Relaxed structures from a DFT study of a free-standing (010) film of 6 cation layers cut from polar orthorhombic (Pca21) Hf0.5Zr0.5O2; polar axis c, Hf and Zr in alternate planes, 2×1 cell, bare

They can include metastable forms, forms that only their symmetry keeps from distorting, and reference structures, such as a clean host or a free molecule. Many lattices were held, and may come from another functional. Learned potentials proposed many of the starting structures, and made any amorphous part.

A film (12 Hf, 48 O and 12 Zr atoms), relaxed in r2SCAN+rVV10:
72
Lattice="10.1229 0 0 -0.0189 5.2481 0 0 0 29" pbc="T T F"
O 2.094 4.532 6.993
O 4.957 4.453 7.011
O 10.004 1.459 7.185
O 7.178 1.529 7.311
Zr 3.442 3.543 7.958
Hf 6.19 0.114 8.246
Hf 1.118 0.396 8.284
Zr 8.704 2.302 8.36
O 2.278 2.019 8.868
O 7.464 3.96 9.105
O 10.072 3.974 9.13
O 4.985 1.233 9.468
O 4.909 3.831 9.47
O 2.488 4.615 9.562
O 7.523 1.227 9.805
O 10.044 1.369 9.835
Hf 6.208 2.693 10.552
Hf 1.274 2.943 10.551
Zr 8.756 5.02 10.632
Zr 4.055 5.209 10.849
O 8.069 3.237 11.547
O 3.064 3.275 11.593
O 0.426 4.512 11.647
O 5.691 4.346 11.766
O 5.392 1.646 12.122
O 2.927 0.692 12.321
O 0.586 1.974 12.341
O 8.146 0.647 12.404
Hf 1.181 0.183 13.306
Zr 3.702 2.458 13.317
Zr 8.854 2.462 13.266
Hf 6.333 0.158 13.401
O 5.011 3.838 14.301
O 2.464 4.039 14.291
O 7.538 3.997 14.302
O 10.076 3.863 14.353
O 5.024 1.239 14.647
O 10.082 1.214 14.699
O 2.486 1.373 14.698
O 7.534 1.415 14.709
Hf 1.262 2.782 15.598
Hf 6.233 2.807 15.693
Zr 3.784 5.087 15.734
Zr 8.754 5.082 15.683
O 3.075 3.271 16.596
O 7.979 3.316 16.679
O 5.639 4.598 16.658
O 0.321 4.27 16.878
O 0.639 1.723 17.234
O 8.135 0.651 17.407
O 5.497 1.888 17.353
O 3.017 0.613 17.452
Zr 9.126 2.585 18.151
Hf 1.155 0.069 18.448
Hf 6.345 0.32 18.449
Zr 3.704 2.397 18.367
O 2.452 3.852 19.195
O 4.973 3.994 19.165
O 7.558 1.992 19.438
O 9.98 1.208 19.53
O 10.037 3.858 19.532
O 2.412 1.337 19.894
O 5.02 1.351 19.87
O 7.33 4.644 20.132
Zr 3.633 4.927 20.639
Hf 6.17 3.021 20.715
Hf 1.119 2.739 20.753
Zr 8.512 0.921 21.042
O 2.107 4.154 21.688
O 4.934 4.085 21.814
O 10.027 1.832 21.989
O 7.164 1.909 22.007

A film (12 Hf, 48 O and 12 Zr atoms), relaxed in r2SCAN+rVV10:
72
Lattice="10.1229 0 0 -0.0189 5.2481 0 0 0 28.9" pbc="T T F"
O 2.101 4.534 6.991
O 4.963 4.456 7.007
O 10.009 1.458 7.18
O 7.182 1.533 7.307
Zr 3.449 3.544 7.952
Hf 6.196 0.116 8.242
Hf 1.124 0.399 8.28
Zr 8.71 2.304 8.354
O 2.286 2.02 8.862
O 7.471 3.963 9.099
O 10.08 3.976 9.123
O 4.991 1.233 9.466
O 4.915 3.832 9.465
O 2.494 4.616 9.561
O 7.53 1.23 9.797
O 10.052 1.373 9.83
Hf 6.215 2.694 10.547
Hf 1.283 2.946 10.546
Zr 8.766 5.023 10.625
Zr 4.061 5.208 10.844
O 8.078 3.24 11.539
O 3.076 3.262 11.588
O 0.438 4.513 11.641
O 5.704 4.353 11.753
O 5.4 1.653 12.12
O 2.947 0.675 12.341
O 0.603 1.971 12.336
O 8.162 0.651 12.39
Hf 1.18 0.185 13.311
Zr 3.699 2.447 13.319
Zr 8.872 2.476 13.256
Hf 6.349 0.164 13.384
O 5.027 3.824 14.292
O 10.081 3.878 14.332
O 2.471 4.024 14.277
O 7.548 4.015 14.292
O 5.04 1.232 14.656
O 10.09 1.233 14.701
O 2.484 1.366 14.718
O 7.548 1.423 14.674
Hf 1.231 2.782 15.637
Hf 6.29 2.797 15.676
Zr 3.77 5.049 15.661
Zr 8.774 5.095 15.689
O 3.09 3.276 16.61
O 8.13 3.295 16.597
O 5.637 4.582 16.629
O 0.42 4.455 16.768
O 0.621 1.901 17.324
O 3.073 0.623 17.431
O 8.059 0.758 17.384
O 5.56 1.941 17.375
Hf 1.276 0.068 18.344
Zr 8.861 2.485 18.327
Hf 6.253 0.231 18.384
Zr 3.721 2.366 18.388
O 7.483 3.986 19.14
O 2.423 3.779 19.213
O 4.958 3.942 19.24
O 10.039 1.086 19.414
O 10.003 3.77 19.747
O 5.022 1.248 19.838
O 2.438 1.219 19.942
O 7.576 1.419 19.9
Hf 6.331 3.008 20.586
Zr 3.588 4.734 20.73
Zr 8.867 0.02 20.834
Hf 1.051 2.456 20.817
O 2.087 3.853 21.746
O 7.726 3.91 21.709
O 4.924 3.779 21.77
O 10.004 1.27 21.909

A film (12 Hf, 48 O and 12 Zr atoms), relaxed in r2SCAN+rVV10:
72
Lattice="10.1229 0 0 -0.0189 5.2481 0 0 0 28.9" pbc="T T F"
O 7.165 4.537 7.002
O 10.029 4.456 7.021
O 4.951 1.463 7.191
O 2.124 1.532 7.325
Zr 8.513 3.548 7.966
Hf 1.139 0.114 8.258
Hf 6.189 0.403 8.291
Zr 3.652 2.304 8.369
O 7.349 2.025 8.873
O 2.414 3.961 9.113
O 5.021 3.979 9.136
O 10.056 1.233 9.48
O 9.98 3.832 9.48
O 7.561 4.622 9.572
O 2.472 1.227 9.817
O 4.992 1.375 9.838
Hf 1.155 2.691 10.562
Hf 6.346 2.951 10.557
Zr 3.711 5.023 10.64
Zr 9.129 5.208 10.859
O 3.021 3.236 11.548
O 8.139 3.266 11.597
O 5.509 4.522 11.651
O 0.648 4.348 11.769
O 0.347 1.643 12.136
O 5.661 1.973 12.336
O 3.108 0.637 12.42
O 8.009 0.677 12.35
Hf 6.249 0.206 13.321
Zr 3.803 2.473 13.266
Zr 8.762 2.454 13.326
Hf 1.289 0.143 13.41
O 10.08 3.815 14.295
O 5.026 3.872 14.316
O 2.489 3.987 14.324
O 7.532 4.041 14.301
O 10.093 1.22 14.659
O 5.034 1.274 14.716
O 2.487 1.414 14.706
O 7.543 1.401 14.723
Hf 1.186 2.773 15.682
Hf 6.303 2.843 15.665
Zr 3.767 5.107 15.661
Zr 8.807 5.082 15.699
O 8.144 3.284 16.64
O 0.565 4.549 16.616
O 2.971 3.318 16.706
O 5.633 4.58 16.66
O 3.123 0.618 17.372
O 8.1 0.657 17.424
O 0.466 1.842 17.365
O 5.607 1.968 17.417
Zr 3.808 2.579 18.326
Hf 1.256 0.165 18.355
Hf 6.277 0.276 18.414
Zr 8.773 2.421 18.394
O 10.039 3.893 19.178
O 4.977 4.102 19.226
O 7.486 3.983 19.268
O 2.443 1.569 19.398
O 2.393 4.128 19.749
O 0.002 1.219 19.917
O 7.515 1.449 19.853
O 4.99 1.416 19.954
Hf 6.137 3.125 20.67
Zr 8.881 4.844 20.699
Hf 1.282 2.617 20.786
Zr 3.605 0.168 20.871
O 4.632 3.997 21.737
O 0.161 3.93 21.757
O 7.455 4.042 21.802
O 2.397 1.395 21.898
